Relaxed point defects in Ag2CdGeTeSe3 (Cm)

Each is one defect in a periodic cell, named by the atoms that it adds and removes. Nearby atoms may have rearranged, and its site needn't be the most stable one. Unless it was free, the lattice is the bulk crystal's, which may come from another functional.

One Se vacancy (Ag12Cd6Ge6Se17Te6, charge +2), loosely relaxed in r2SCAN+rVV10:
47
Lattice="8.4281 -4.179 -6.0767 4.3646 -8.3579 6.1263 -4.3646 -8.3579 -6.1263" pbc="T T T"
Cd 6.146 -13.186 -8.724
Se 4.127 -7.987 -7.84
Te 3.815 -12.358 -7.484
Ag 7.926 -19.209 -6.564
Ag 4.31 -14.787 -6.252
Ag 4.284 -9.919 -6.177
Ag 0.123 -10.821 -6.009
Ag 4.068 -6.245 -5.85
Se 6.338 -10.601 -4.675
Se 2.169 -14.791 -4.633
Se 6.308 -14.421 -4.612
Se -2.113 -10.769 -4.577
Se 2.147 -10.214 -4.577
Se 6.329 -6.032 -4.591
Se 6.503 -18.914 -4.464
Se 1.847 -6.386 -4.481
Cd 2.068 -12.537 -3.19
Ge 6.228 -12.486 -3.208
Cd 6.229 -8.363 -3.188
Ge 10.402 -16.782 -3.097
Ge 10.505 -8.526 -3.122
Ge 1.936 -8.35 -3.113
Ge 6.24 -4.157 -3.106
Cd 1.952 -4.041 -3.142
Cd 6.158 -16.605 -3.048
Se 4.341 -12.447 -1.761
Se 8.549 -8.427 -1.765
Se 4.273 -4.201 -1.786
Se 0.032 -8.271 -1.657
Te 8.282 -12.509 -1.555
Te -0.236 -12.55 -1.544
Te 3.979 -8.318 -1.505
Te -0.357 -3.98 -1.513
Te 3.868 -16.879 -1.429
Ag 4.763 -14.584 -0.458
Ag 0.083 -10.274 0.007
Ag 0.104 -6.201 -0.044
Ag 4.432 -6.054 0.043
Ag 4.41 -10.558 0.058
Ag 8.852 -10.279 0.058
Ag 0.171 -1.782 0.173
Se 2.181 -10.789 1.406
Se 6.558 -10.24 1.429
Se 2.21 -6.199 1.463
Cd 2.051 -8.513 2.786
Ge 6.385 -8.358 2.883
Se 4.38 -8.649 4.177

One Se vacancy (Ag12Cd6Ge6Se17Te6, charge -2), relaxed in r2SCAN+rVV10:
47
Lattice="8.4281 -4.179 -6.0767 4.3646 -8.3579 6.1263 -4.3646 -8.3579 -6.1263" pbc="T T T"
Cd 5.598 -12.504 -9.571
Se 4.189 -8.486 -7.833
Te 3.76 -12.434 -7.522
Ag 0.129 -10.587 -6.084
Ag 4.315 -14.758 -6.012
Ag 4.195 -6.589 -6.04
Ag 4.323 -10.16 -5.772
Se 6.524 -14.424 -4.682
Se 6.605 -10.716 -4.695
Se 6.311 -18.999 -4.596
Se 2.054 -14.827 -4.572
Se -2.102 -10.574 -4.577
Se -2.106 -6.114 -4.628
Se 6.361 -6.069 -4.628
Se 2.073 -10.224 -4.433
Se 2.097 -6.543 -4.425
Cd 6.228 -8.426 -3.278
Cd 6.3 -16.673 -3.19
Ge 6.301 -12.559 -3.181
Cd 2.017 -12.532 -3.154
Cd 1.974 -4.223 -3.185
Ge 10.532 -16.697 -3.109
Ge 10.526 -8.341 -3.091
Ge 6.155 -4.193 -3.124
Ge 1.579 -8.377 -2.697
Se 4.368 -12.535 -1.784
Se 8.524 -8.272 -1.754
Se 4.244 -4.174 -1.715
Te 4.026 -8.387 -1.559
Te 4.017 -16.672 -1.504
Te 8.264 -12.613 -1.461
Te -0.227 -12.312 -1.417
Te -0.211 -4.426 -1.415
Ag 0.306 -9.707 -0.492
Ag 0.365 -7.036 -0.512
Ag 0.166 -2.04 -0.056
Ag 0.111 -14.696 -0.008
Ag 8.585 -10.252 -0.044
Ag 4.271 -6.16 0.044
Ag 4.537 -14.395 0.072
Ag 4.248 -10.614 0.075
Se 2.005 -10.57 1.454
Se 6.41 -10.273 1.548
Se 2.043 -6.064 1.472
Cd 2.094 -8.326 2.873
Ge 6.331 -8.373 3.008
Se 4.381 -8.356 4.395

One Se vacancy (Ag12Cd6Ge6Se17Te6, charge +1, atomic moments summing to 0.7 μB), loosely relaxed in r2SCAN+rVV10:
47
Lattice="8.4281 -4.179 -6.0767 4.3646 -8.3579 6.1263 -4.3646 -8.3579 -6.1263" pbc="T T T"
Cd 6.151 -13.164 -8.724
Se 4.181 -8.029 -7.846
Te 3.812 -12.338 -7.495
Ag 7.909 -19.209 -6.589
Ag 4.332 -14.75 -6.254
Ag 4.29 -9.915 -6.137
Ag 0.113 -10.82 -6.012
Ag 4.049 -6.242 -5.883
Se 6.345 -10.611 -4.66
Se 2.176 -14.775 -4.641
Se 6.311 -14.43 -4.584
Se -2.12 -10.741 -4.58
Se 2.137 -10.215 -4.572
Se 6.31 -6.033 -4.598
Se 6.511 -18.912 -4.465
Se 1.85 -6.371 -4.477
Ge 10.393 -16.985 -3.226
Cd 2.061 -12.536 -3.174
Ge 6.234 -12.489 -3.185
Cd 6.239 -8.359 -3.192
Ge 10.509 -8.504 -3.129
Ge 1.934 -8.338 -3.116
Ge 6.234 -4.162 -3.117
Cd 1.91 -4.024 -3.113
Cd 6.23 -16.615 -2.991
Se 8.559 -8.398 -1.767
Se 4.268 -4.193 -1.799
Se 4.336 -12.442 -1.748
Se 0.039 -8.276 -1.654
Te -0.244 -12.529 -1.534
Te 8.28 -12.473 -1.548
Te 3.98 -8.324 -1.515
Te -0.392 -4.009 -1.539
Te 3.877 -16.872 -1.447
Ag 4.753 -14.586 -0.446
Ag 0.099 -10.263 0.045
Ag 0.099 -6.199 -0.043
Ag 4.429 -6.059 0.034
Ag 4.394 -10.56 0.086
Ag 8.858 -10.254 0.066
Ag 0.142 -1.83 0.161
Se 2.184 -10.791 1.439
Se 6.564 -10.231 1.427
Se 2.213 -6.176 1.466
Cd 2.047 -8.518 2.777
Ge 6.381 -8.347 2.877
Se 4.386 -8.653 4.165

One Se vacancy (Ag12Cd6Ge6Se17Te6, charge -1, atomic moments summing to 0.6 μB), relaxed in r2SCAN+rVV10:
47
Lattice="8.4281 -4.179 -6.0767 4.3646 -8.3579 6.1263 -4.3646 -8.3579 -6.1263" pbc="T T T"
Cd 5.595 -12.501 -9.558
Se 4.174 -8.478 -7.841
Te 3.755 -12.434 -7.509
Ag 0.137 -10.574 -6.082
Ag 4.336 -14.755 -6.014
Ag 4.155 -6.6 -6.012
Ag 4.288 -10.149 -5.754
Se 6.554 -14.416 -4.704
Se 6.592 -10.706 -4.703
Se -2.12 -6.093 -4.653
Se 6.314 -19.002 -4.596
Se 2.082 -14.827 -4.579
Se -2.132 -10.579 -4.61
Se 6.335 -6.053 -4.616
Se 2.046 -10.197 -4.383
Se 2.071 -6.559 -4.365
Cd 6.257 -8.412 -3.27
Cd 6.291 -16.667 -3.215
Ge 6.319 -12.559 -3.194
Cd 2.024 -12.545 -3.151
Cd 1.97 -4.205 -3.165
Ge 10.483 -16.723 -3.113
Ge 10.486 -8.331 -3.112
Ge 6.149 -4.18 -3.111
Ge 1.641 -8.377 -2.644
Se 4.383 -12.555 -1.803
Se 8.527 -8.284 -1.744
Se 4.242 -4.166 -1.701
Te 4.027 -16.666 -1.508
Te 8.275 -12.629 -1.467
Te -0.269 -12.324 -1.467
Te 4.06 -8.396 -1.522
Te -0.282 -4.397 -1.454
Ag 0.314 -9.731 -0.504
Ag 0.329 -7.018 -0.534
Ag 0.128 -2.02 -0.065
Ag 0.097 -14.688 -0.027
Ag 8.589 -10.277 -0.045
Ag 4.556 -14.401 0.073
Ag 4.311 -10.649 0.055
Ag 4.302 -6.152 0.051
Se 2.079 -10.629 1.466
Se 2.063 -6.053 1.466
Se 6.437 -10.273 1.557
Cd 2.1 -8.34 2.882
Ge 6.342 -8.367 3.005
Se 4.384 -8.345 4.384

One Te vacancy (Ag12Cd6Ge6Se18Te5, charge -2), loosely relaxed in r2SCAN+rVV10:
47
Lattice="8.4281 -4.179 -6.0767 4.3646 -8.3579 6.1263 -4.3646 -8.3579 -6.1263" pbc="T T T"
Ge 2.153 -12.526 -9.039
Cd 5.83 -12.53 -8.722
Se 4.177 -8.656 -7.764
Ag 4.495 -13.914 -6.744
Ag 4.523 -11.132 -6.746
Ag 4.203 -6.584 -6.158
Ag 8.368 -10.669 -6.109
Ag 8.452 -18.97 -6.001
Ag 8.384 -14.486 -6.047
Ag 0.01 -10.65 -5.943
Se 2.222 -14.805 -4.752
Se 2.275 -10.248 -4.724
Se 6.23 -19.022 -4.612
Se 6.188 -14.437 -4.577
Se 2.065 -6.469 -4.575
Se 6.249 -6.048 -4.594
Se 6.22 -10.634 -4.546
Se -2.214 -10.488 -4.508
Se -2.23 -6.223 -4.505
Cd 2.078 -12.523 -3.303
Cd 6.302 -16.774 -3.22
Ge 2.046 -8.413 -3.156
Cd 6.324 -8.29 -3.182
Ge 10.448 -16.815 -3.088
Ge 6.246 -12.547 -3.111
Ge 10.473 -8.255 -3.097
Cd 2.111 -4.189 -3.102
Se 0.08 -8.426 -1.827
Se 4.296 -12.564 -1.72
Se 4.327 -4.147 -1.689
Te -0.204 -12.56 -1.608
Se 8.582 -8.04 -1.624
Te -0.273 -4.162 -1.554
Te 4.004 -16.773 -1.538
Te 8.281 -12.55 -1.453
Te 4.047 -8.311 -1.475
Ag 8.561 -10.151 -0.09
Ag 4.263 -10.609 0.047
Ag 4.284 -14.541 0.05
Ag 4.319 -6.01 0.145
Ag 0.043 -1.906 0.056
Se 6.418 -10.268 1.508
Se 2.046 -6.017 1.547
Se 2.072 -10.695 1.565
Ge 6.388 -8.312 2.902
Cd 2.151 -8.344 2.966
Se 4.461 -8.328 4.326

One Te vacancy (Ag12Cd6Ge6Se18Te5, charge -1, atomic moments summing to 0.7 μB), loosely relaxed in r2SCAN+rVV10:
47
Lattice="8.4281 -4.179 -6.0767 4.3646 -8.3579 6.1263 -4.3646 -8.3579 -6.1263" pbc="T T T"
Ge 2.155 -12.528 -9.058
Cd 5.86 -12.529 -8.801
Se 4.208 -8.639 -7.771
Ag 4.454 -13.925 -6.781
Ag 4.494 -11.123 -6.77
Ag 4.182 -6.557 -6.161
Ag 8.38 -10.657 -6.097
Ag 8.462 -18.994 -5.98
Ag 8.392 -14.523 -6.013
Ag -0.001 -10.64 -5.953
Ag 8.458 -6.07 -6
Se 2.223 -14.808 -4.744
Se 2.248 -10.243 -4.713
Se 6.256 -19.027 -4.571
Se 6.143 -14.433 -4.634
Se 6.181 -10.633 -4.603
Se 2.068 -6.457 -4.559
Se 6.254 -6.042 -4.555
Se -2.216 -10.491 -4.504
Se -2.206 -6.222 -4.498
Cd 2.058 -12.527 -3.295
Cd 6.309 -16.75 -3.194
Ge 6.207 -12.543 -3.154
Ge 2 -8.413 -3.158
Cd 6.286 -8.312 -3.15
Ge 10.492 -16.801 -3.085
Ge 10.486 -8.27 -3.095
Cd 2.145 -4.173 -3.1
Se 0.048 -8.44 -1.78
Se 4.288 -12.554 -1.731
Se 4.402 -4.153 -1.671
Te -0.21 -12.578 -1.59
Se 8.578 -8.062 -1.637
Te 4.009 -16.761 -1.528
Te 8.249 -12.546 -1.51
Te 3.99 -8.318 -1.467
Te -0.237 -4.157 -1.538
Ag 8.558 -10.17 -0.083
Ag 4.305 -14.517 0.043
Ag 4.289 -10.617 0.053
Ag 4.331 -6.025 0.154
Se 6.438 -10.266 1.518
Se 2.058 -6.016 1.537
Se 2.096 -10.696 1.559
Ge 6.393 -8.306 2.911
Cd 2.166 -8.342 2.957
Se 4.466 -8.332 4.331

One Ag vacancy (Ag11Cd6Ge6Se18Te6, charge -1), loosely relaxed in r2SCAN+rVV10:
47
Lattice="8.4281 -4.179 -6.0767 4.3646 -8.3579 6.1263 -4.3646 -8.3579 -6.1263" pbc="T T T"
Se 4.214 -8.334 -7.867
Te 3.88 -12.572 -7.637
Ag 4.299 -14.845 -6.077
Ag -0.045 -10.597 -6.116
Ag 4.21 -10.287 -6.12
Ag 4.247 -6.395 -6.097
Se 6.591 -19.072 -4.691
Se 2.112 -14.822 -4.598
Se 6.417 -14.447 -4.619
Se 6.303 -10.66 -4.585
Se -2.22 -10.608 -4.607
Se 2.045 -10.328 -4.555
Se 2.03 -6.5 -4.632
Se 6.355 -6.098 -4.595
Cd 6.336 -16.808 -3.271
Cd -2.293 -8.232 -3.274
Ge 10.502 -16.722 -3.158
Ge 1.935 -8.387 -3.156
Cd 6.279 -8.366 -3.157
Cd 2.02 -4.198 -3.198
Ge 6.245 -4.158 -3.18
Ge 6.23 -12.574 -3.134
Ge 10.522 -8.327 -3.087
Cd 1.93 -12.584 -3.048
Se -0.01 -8.378 -1.785
Se 4.311 -4.181 -1.785
Se 4.298 -12.6 -1.738
Se 8.558 -8.4 -1.735
Te 4.056 -16.712 -1.598
Te 8.251 -12.469 -1.489
Te 3.966 -8.345 -1.523
Te -0.271 -4.147 -1.546
Te -0.351 -12.805 -1.413
Ag 0.135 -10.45 -0.177
Ag 0.08 -1.793 -0.11
Ag 4.316 -10.643 0.005
Ag 0.064 -6.44 -0.007
Ag 4.18 -14.506 0.138
Ag 4.361 -6.074 0.056
Ag 8.761 -10.233 0.18
Se 1.889 -14.34 1.378
Se 2.158 -10.578 1.538
Se 6.448 -10.269 1.485
Se 2.151 -6.052 1.512
Ge 6.314 -8.379 2.973
Cd 2.218 -8.325 3.035
Se 4.496 -8.108 4.446

One Cd vacancy (Ag12Cd5Ge6Se18Te6, charge -2), relaxed in r2SCAN+rVV10:
47
Lattice="8.4281 -4.179 -6.0767 4.3646 -8.3579 6.1263 -4.3646 -8.3579 -6.1263" pbc="T T T"
Te 4.146 -12.539 -7.956
Se 4.201 -8.341 -7.858
Ag 4.208 -14.632 -6.216
Ag 4.219 -10.456 -6.214
Ag 4.251 -6.45 -6.062
Ag -0.14 -10.624 -5.985
Se 6.323 -19.008 -4.578
Se 2.101 -14.808 -4.599
Se 6.327 -14.437 -4.63
Se 6.337 -10.642 -4.628
Se 2.1 -10.243 -4.638
Se 2.065 -6.454 -4.595
Se 6.343 -6.049 -4.601
Se -2.181 -10.536 -4.393
Se -2.186 -6.17 -4.412
Cd 6.296 -16.714 -3.161
Ge 10.484 -16.72 -3.167
Cd 1.979 -12.493 -3.172
Ge 6.23 -12.538 -3.172
Ge 10.495 -8.359 -3.171
Cd 6.327 -8.345 -3.191
Ge 1.918 -8.363 -3.125
Cd 1.979 -4.208 -3.105
Ge 6.275 -4.179 -3.064
Se -0.121 -8.363 -2.014
Se 4.3 -12.576 -1.771
Se 8.58 -8.387 -1.727
Se 4.29 -4.142 -1.725
Te 4.019 -8.354 -1.553
Te 4.003 -16.706 -1.5
Te -0.299 -12.555 -1.512
Te 8.232 -12.542 -1.506
Te -0.328 -4.149 -1.489
Ag 0.089 -10.114 -0.121
Ag 0.087 -6.602 -0.128
Ag 4.322 -10.641 0
Ag 4.351 -6.087 0.03
Ag 0.186 -14.754 0.107
Ag 4.227 -14.423 0.126
Ag 8.594 -10.283 0.064
Ag 0.225 -1.939 0.09
Se 2.128 -10.591 1.49
Se 2.126 -6.127 1.479
Se 6.402 -10.266 1.557
Cd 2.143 -8.356 2.97
Ge 6.334 -8.347 2.998
Se 4.424 -8.342 4.418

One Cd vacancy (Ag12Cd5Ge6Se18Te6, charge -1, atomic moments summing to 0.7 μB), relaxed in r2SCAN+rVV10:
47
Lattice="8.4281 -4.179 -6.0767 4.3646 -8.3579 6.1263 -4.3646 -8.3579 -6.1263" pbc="T T T"
Te 4.18 -12.542 -8.002
Se 4.183 -8.364 -7.832
Ag 4.218 -14.605 -6.214
Ag 4.229 -10.487 -6.223
Ag 4.254 -6.458 -6.054
Ag -0.14 -10.627 -5.983
Se 6.329 -19.002 -4.583
Se 2.093 -14.803 -4.599
Se 6.334 -14.436 -4.626
Se 6.345 -10.642 -4.626
Se 2.096 -10.243 -4.639
Se 2.054 -6.45 -4.593
Se 6.359 -6.05 -4.609
Se -2.191 -10.535 -4.399
Se -2.198 -6.175 -4.413
Cd 6.272 -16.714 -3.156
Ge 10.473 -16.728 -3.157
Cd 1.997 -12.494 -3.175
Ge 6.229 -12.536 -3.165
Ge 10.484 -8.351 -3.166
Cd 6.305 -8.341 -3.192
Ge 1.931 -8.362 -3.135
Cd 2 -4.203 -3.104
Ge 6.275 -4.178 -3.08
Se -0.126 -8.371 -2.011
Se 4.303 -12.577 -1.763
Se 8.562 -8.36 -1.708
Se 4.309 -4.141 -1.718
Te 3.988 -16.709 -1.488
Te -0.288 -12.54 -1.507
Te 8.239 -12.542 -1.496
Te 4.008 -8.356 -1.542
Te -0.319 -4.166 -1.478
Ag 0.097 -10.106 -0.125
Ag 0.097 -6.624 -0.133
Ag 4.317 -10.644 0.002
Ag 4.348 -6.087 0.03
Ag 0.19 -14.75 0.09
Ag 4.22 -14.425 0.124
Ag 8.593 -10.274 0.058
Ag 0.238 -1.932 0.055
Se 2.124 -10.601 1.502
Se 2.121 -6.118 1.488
Se 6.395 -10.269 1.559
Cd 2.136 -8.354 2.966
Ge 6.338 -8.347 2.993
Se 4.413 -8.331 4.419

One Ge vacancy (Ag12Cd6Ge5Se18Te6, charge -4), relaxed in r2SCAN+rVV10:
47
Lattice="8.4281 -4.179 -6.0767 4.3646 -8.3579 6.1263 -4.3646 -8.3579 -6.1263" pbc="T T T"
Se 4.217 -8.372 -7.77
Te 3.922 -12.527 -7.715
Ag 4.213 -14.768 -6.092
Ag 0.168 -10.715 -6.007
Ag 4.124 -10.364 -5.972
Ag 4.085 -6.388 -5.989
Se 6.309 -18.956 -4.557
Se 2.04 -14.819 -4.578
Se -2.155 -10.637 -4.611
Se 6.343 -10.617 -4.555
Se -2.194 -6.099 -4.599
Se 6.323 -6.084 -4.603
Se 6.313 -14.486 -4.54
Se 2.072 -10.15 -4.467
Se 2.056 -6.588 -4.459
Cd 2.009 -4.306 -3.357
Cd 2.028 -12.408 -3.328
Ge 10.48 -16.715 -3.113
Ge 6.212 -12.524 -3.141
Ge 6.205 -4.196 -3.145
Cd 6.265 -16.72 -3.001
Cd -2.015 -8.382 -2.998
Cd 6.107 -8.344 -2.959
Se 0.246 -8.359 -1.862
Se 4.301 -12.562 -1.755
Se 8.557 -8.352 -1.768
Se 4.276 -4.143 -1.781
Te 3.707 -8.361 -1.718
Te 8.321 -12.556 -1.588
Te -0.261 -4.188 -1.551
Te -0.259 -12.523 -1.537
Te 3.951 -16.712 -1.382
Ag 4.419 -6.283 -0.185
Ag 4.348 -10.438 -0.136
Ag 0.02 -10.12 -0.057
Ag 0.035 -6.588 -0.057
Ag 0.078 -14.792 0.005
Ag 8.572 -10.295 0.009
Ag 0.101 -1.936 0.019
Ag 4.5 -14.359 0.149
Se 2.162 -10.669 1.436
Se 2.207 -6.034 1.392
Se 6.394 -10.25 1.528
Cd 2.144 -8.332 2.768
Ge 2.091 -4.197 2.935
Ge 6.372 -8.363 2.995
Se 4.379 -8.368 4.322

One Ge vacancy (Ag12Cd6Ge5Se18Te6, charge -3, atomic moments summing to 0.7 μB), relaxed in r2SCAN+rVV10:
47
Lattice="8.4281 -4.179 -6.0767 4.3646 -8.3579 6.1263 -4.3646 -8.3579 -6.1263" pbc="T T T"
Se 4.217 -8.37 -7.784
Te 3.938 -12.527 -7.689
Ag 4.195 -14.769 -6.058
Ag 0.164 -10.727 -6.025
Ag 4.185 -10.337 -5.991
Ag 4.145 -6.416 -5.974
Se 6.323 -18.966 -4.565
Se -2.17 -10.647 -4.645
Se -2.225 -6.089 -4.633
Se 6.364 -6.089 -4.597
Se 2.028 -14.805 -4.532
Se 6.313 -14.473 -4.522
Se 6.369 -10.623 -4.526
Se 2.091 -10.164 -4.515
Se 2.047 -6.55 -4.51
Cd 2.031 -12.393 -3.277
Cd 2.009 -4.314 -3.278
Ge 10.474 -16.724 -3.129
Ge 6.209 -12.525 -3.104
Cd -2.056 -8.375 -3.07
Ge 6.23 -4.196 -3.147
Cd 6.265 -16.741 -3.014
Cd 6.182 -8.315 -2.946
Se 0.338 -8.36 -2.128
Se 4.307 -4.182 -1.76
Se 4.297 -12.506 -1.711
Te 3.775 -8.368 -1.724
Se 8.59 -8.353 -1.733
Te 8.304 -12.556 -1.535
Te -0.263 -12.38 -1.523
Te -0.282 -4.338 -1.522
Te 3.95 -16.72 -1.386
Ag 0.064 -14.697 -0.076
Ag 4.335 -10.391 -0.052
Ag -0.062 -9.855 -0.101
Ag -0.03 -6.893 -0.076
Ag 4.416 -6.307 -0.146
Ag 0.106 -2.033 -0.071
Ag 4.469 -14.368 0.107
Ag 8.551 -10.289 0.053
Se 2.111 -10.659 1.434
Se 2.175 -6.048 1.394
Se 6.384 -10.265 1.586
Cd 2.125 -8.334 2.801
Ge 2.089 -4.188 2.923
Ge 6.349 -8.358 3.028
Se 4.358 -8.366 4.369

One interstitial Se atom (Ag12Cd6Ge6Se19Te6, charge -2), loosely relaxed in r2SCAN+rVV10:
49
Lattice="8.4281 -4.179 -6.0767 4.3646 -8.3579 6.1263 -4.3646 -8.3579 -6.1263" pbc="T T T"
Se 4.253 -8.399 -7.929
Te 3.914 -12.586 -7.716
Ag 0.117 -10.492 -6.412
Ag 8.156 -10.959 -6.312
Ag 4.346 -10.347 -6.198
Ag 4.49 -6.482 -6.202
Ag 4.241 -14.735 -5.891
Se -2.004 -10.564 -4.903
Se 2.142 -10.289 -4.76
Se 2.214 -6.417 -4.755
Se 6.39 -18.974 -4.743
Se -2.132 -6.125 -4.66
Se 6.521 -6.067 -4.69
Se 6.422 -14.283 -4.58
Se 1.984 -14.681 -4.549
Se 6.327 -10.585 -4.521
Cd -2.365 -8.492 -3.435
Ge 2.029 -8.356 -3.362
Cd 6.399 -16.683 -3.334
Ge 6.281 -4.156 -3.259
Cd 2.045 -4.204 -3.179
Ge 6.155 -12.461 -3.05
Cd 1.825 -12.397 -3.078
Cd 6.456 -8.302 -3.128
Cd 10.422 -12.474 -2.652
Ge 10.557 -9.565 -2.417
Se 0.014 -8.509 -2.179
Se 4.379 -4.213 -1.848
Te 4.118 -16.538 -1.682
Se 4.177 -12.412 -1.738
Te 4.067 -8.215 -1.734
Se 8.633 -8.163 -1.676
Te -0.215 -4.297 -1.487
Te -0.38 -12.067 -1.441
Te 7.992 -12.438 -1.211
Ag 0.256 -1.892 -0.194
Ag 0.198 -14.349 -0.124
Ag 4.426 -14.344 0.017
Ag 4.207 -10.397 -0.025
Ag 8.507 -9.964 0.173
Ag 0.326 -9.736 0.223
Ag 4.219 -6.037 0.155
Se 1.954 -7.454 0.985
Se 2.062 -4.791 1.261
Se 6.307 -10.195 1.586
Se 2.27 -10.603 1.771
Ge 2.177 -12.63 2.945
Ge 6.326 -8.263 2.988
Se 4.495 -8.144 4.477

One interstitial Se atom (Ag12Cd6Ge6Se19Te6, charge -1, atomic moments summing to 0.7 μB), loosely relaxed in r2SCAN+rVV10:
49
Lattice="8.4281 -4.179 -6.0767 4.3646 -8.3579 6.1263 -4.3646 -8.3579 -6.1263" pbc="T T T"
Se 4.237 -8.406 -7.906
Te 3.928 -12.574 -7.691
Ag 8.093 -11.009 -6.476
Ag 0.147 -10.369 -6.311
Ag 4.426 -10.346 -6.152
Ag 4.435 -6.49 -6.178
Ag 4.118 -14.674 -5.823
Se -2.016 -10.544 -4.882
Se 6.357 -18.986 -4.712
Se 2.205 -10.24 -4.744
Se 2.202 -6.36 -4.699
Se 6.469 -6.062 -4.655
Se 1.821 -14.686 -4.604
Se 6.365 -14.307 -4.596
Se -2.121 -6.101 -4.637
Se 6.433 -10.594 -4.525
Cd -2.334 -8.454 -3.39
Cd 6.393 -16.693 -3.312
Ge 2.059 -8.315 -3.338
Ge 6.289 -4.151 -3.22
Ge 6.189 -12.484 -3.063
Cd 1.832 -12.412 -3.132
Cd 6.574 -8.3 -3.135
Cd 2.037 -4.144 -3.135
Cd 10.495 -12.455 -2.738
Ge 10.569 -9.558 -2.413
Se 0.059 -8.662 -2.151
Se 4.192 -12.43 -1.785
Se 4.373 -4.094 -1.792
Te 4.096 -16.495 -1.698
Te 4.135 -8.362 -1.732
Se 8.706 -8.108 -1.644
Te -0.244 -4.274 -1.475
Te -0.333 -12.147 -1.425
Te 8.064 -12.459 -1.271
Ag 0.168 -14.424 -0.058
Ag 4.082 -6.103 -0.143
Ag 0.209 -1.881 -0.121
Ag 4.42 -14.322 0.03
Ag 4.256 -10.542 0.026
Ag 8.5 -10.009 0.094
Ag 0.266 -9.822 0.264
Se 1.934 -7.334 0.878
Se 2.06 -4.761 1.237
Se 6.342 -10.182 1.586
Se 2.26 -10.585 1.754
Ge 2.147 -12.604 2.964
Ge 6.307 -8.238 2.971
Se 4.493 -8.178 4.487

One interstitial Te atom (Ag12Cd6Ge6Se18Te7, charge -2), relaxed in r2SCAN+rVV10:
49
Lattice="8.4281 -4.179 -6.0767 4.3646 -8.3579 6.1263 -4.3646 -8.3579 -6.1263" pbc="T T T"
Cd 5.824 -12.298 -8.943
Se 4.131 -8.519 -7.967
Te 3.548 -12.324 -7.372
Ag -0.157 -10.542 -6.161
Ag 4.163 -14.663 -6.06
Ag 4.713 -6.826 -6.014
Ag 4.487 -10.049 -5.757
Se 2.261 -6.48 -4.76
Se -2.337 -6.294 -4.802
Se 6.277 -19.067 -4.611
Se 1.951 -14.753 -4.587
Se 6.317 -14.469 -4.624
Se 2.058 -10.223 -4.637
Se 6.595 -10.827 -4.481
Se 6.654 -6.055 -4.49
Se -1.667 -10.197 -4.015
Ge 10.231 -16.867 -3.489
Cd 1.954 -4.18 -3.375
Cd 6.232 -16.775 -3.3
Ge 10.307 -8.385 -3.266
Cd 6.41 -8.435 -3.195
Ge 1.94 -8.287 -3.213
Cd 1.853 -12.495 -3.097
Ge 6.037 -4.208 -3.077
Ge 6.147 -12.672 -3.047
Cd 10.535 -13.227 -2.877
Te -0.543 -3.603 -2.168
Se 0.034 -7.637 -1.899
Se 4.184 -12.548 -1.699
Te 4.016 -8.399 -1.651
Se 4.044 -4.209 -1.684
Te 4.02 -16.655 -1.625
Se 8.515 -8.328 -1.566
Te -0.453 -12.279 -1.515
Te 8.138 -12.844 -1.344
Ag -0.171 -9.739 -0.385
Ag -0.071 -14.581 -0.233
Ag 8.634 -10.461 -0.124
Ag 4.387 -14.472 0.106
Ag 4.188 -10.572 0.107
Ag 4.017 -6.214 0.059
Ag 0.996 -1.553 0.244
Ag 0.835 -7.101 0.426
Te 0.471 -4.284 0.478
Se 1.771 -10.765 1.156
Se 6.402 -10.157 1.413
Se 2.566 -6.679 2.208
Ge 6.29 -8.311 2.958
Se 4.497 -8.434 4.539

One interstitial Te atom (Ag12Cd6Ge6Se18Te7, charge -1, atomic moments summing to 0.7 μB), loosely relaxed in r2SCAN+rVV10:
49
Lattice="8.4281 -4.179 -6.0767 4.3646 -8.3579 6.1263 -4.3646 -8.3579 -6.1263" pbc="T T T"
Cd 5.936 -12.293 -8.91
Se 4.098 -8.516 -7.951
Te 3.608 -12.368 -7.406
Ag -0.006 -10.656 -6.144
Ag 4.505 -6.746 -6.064
Ag 4.221 -14.681 -6.047
Ag 4.52 -10.062 -5.801
Se -2.326 -6.247 -4.752
Se 2.168 -6.467 -4.729
Se 6.281 -19.064 -4.623
Se 2.01 -14.772 -4.585
Se 6.342 -14.523 -4.581
Se 2.113 -10.234 -4.631
Se 6.493 -6.059 -4.552
Se 6.604 -10.868 -4.514
Se -1.799 -10.152 -4.243
Ge 10.233 -16.842 -3.412
Cd 6.45 -8.465 -3.273
Ge 10.351 -8.25 -3.286
Cd 1.961 -4.168 -3.342
Cd 6.166 -16.806 -3.238
Ge 1.958 -8.305 -3.211
Ge 6.129 -12.69 -3.056
Cd 1.874 -12.511 -3.116
Ge 6.089 -4.19 -3.091
Cd 10.436 -13.093 -2.895
Te -0.518 -3.54 -2.096
Se 0.066 -7.732 -1.842
Se 4.178 -12.555 -1.703
Te 4.059 -8.404 -1.687
Se 4.111 -4.254 -1.724
Te 3.956 -16.738 -1.56
Se 8.539 -8.269 -1.64
Te -0.424 -12.262 -1.534
Te 8.104 -12.739 -1.334
Ag -0.121 -9.8 -0.306
Ag -0.045 -14.589 -0.214
Ag 8.624 -10.333 -0.101
Ag 4.151 -6.257 0.028
Ag 4.332 -14.501 0.052
Ag 4.222 -10.559 0.071
Te 0.608 -4.473 0.394
Ag 0.494 -1.524 0.411
Ag 0.867 -7.226 0.541
Se 1.853 -10.73 1.233
Se 6.406 -10.172 1.424
Se 2.648 -6.534 2.188
Ge 6.282 -8.328 2.961
Se 4.42 -8.395 4.476
